Relaxed point defects in NiPdTi6 (Pm-3)

Each is one defect in a periodic cell, named by the atoms that it adds and removes. Nearby atoms may have rearranged, and its site needn't be the most stable one. Unless it was free, the lattice is the bulk crystal's, which may come from another functional.

One Ni vacancy (Ni7Pd8Ti48), relaxed in r2SCAN:
63
Lattice="-0.0089 -0.0089 -9.9751 -9.9751 -0.0089 -0.0089 0.0089 9.9751 0.0089" pbc="T T T"
Ti -7.479 3.75 -9.975
Ti -2.507 3.756 -9.971
Ti -2.57 8.746 -9.964
Ti -4.997 2.484 -8.765
Ti -0.011 2.561 -8.755
Ti -4.993 7.465 -8.76
Ti -0.002 7.392 -8.748
Ti -6.216 -0.009 -7.479
Pd -7.492 2.474 -7.492
Pd -2.493 2.479 -7.487
Ti -8.765 4.969 -7.482
Ti -6.199 4.977 -7.478
Ti -3.779 4.973 -7.475
Ti -1.215 4.984 -7.474
Pd -7.487 7.473 -7.487
Pd -2.488 7.478 -7.482
Ti -3.765 9.962 -7.468
Ti -1.227 -0.007 -7.402
Ti -8.755 9.955 -7.405
Ti -9.975 2.487 -6.216
Ti -4.989 2.488 -6.199
Ti -9.971 7.459 -6.211
Ti -4.982 7.466 -6.196
Ni -4.992 -0.009 -4.992
Ni -0.004 -0.004 -4.988
Ti -7.482 1.201 -4.997
Ti -2.501 1.206 -4.993
Ti -7.478 3.767 -4.989
Ti -2.5 3.77 -4.982
Ni -4.987 4.979 -4.987
Ni 0 4.983 -4.983
Ti -7.475 6.187 -4.993
Ti -2.497 6.19 -4.985
Ti -7.474 8.751 -4.982
Ti -2.493 8.757 -4.978
Ti -4.993 2.491 -3.779
Ti -0.004 2.498 -3.765
Ti -4.985 7.469 -3.776
Ti 0 7.47 -3.759
Ti -8.757 -0.011 -2.583
Ti -1.221 0.002 -2.57
Ti -6.211 -0.005 -2.507
Pd -7.487 2.479 -2.493
Pd -2.488 2.485 -2.488
Ti -8.76 4.973 -2.501
Ti -6.196 4.984 -2.5
Ti -3.776 4.981 -2.497
Ti -1.209 4.988 -2.493
Pd -7.482 7.478 -2.488
Pd -2.483 7.483 -2.483
Ti -3.759 9.966 -2.496
Ti -4.982 2.492 -1.215
Ti 0.002 2.573 -1.218
Ti -9.964 7.397 -1.221
Ti -4.978 7.474 -1.209
Ni -4.988 -0.004 -0.004
Ti -7.405 1.212 -0.011
Ti -2.574 1.218 -0.002
Ni -4.983 4.983 0
Ni 0.005 4.987 0.005
Ti -7.468 6.202 -0.004
Ti -2.496 6.207 0
Ti -7.393 8.748 0.002
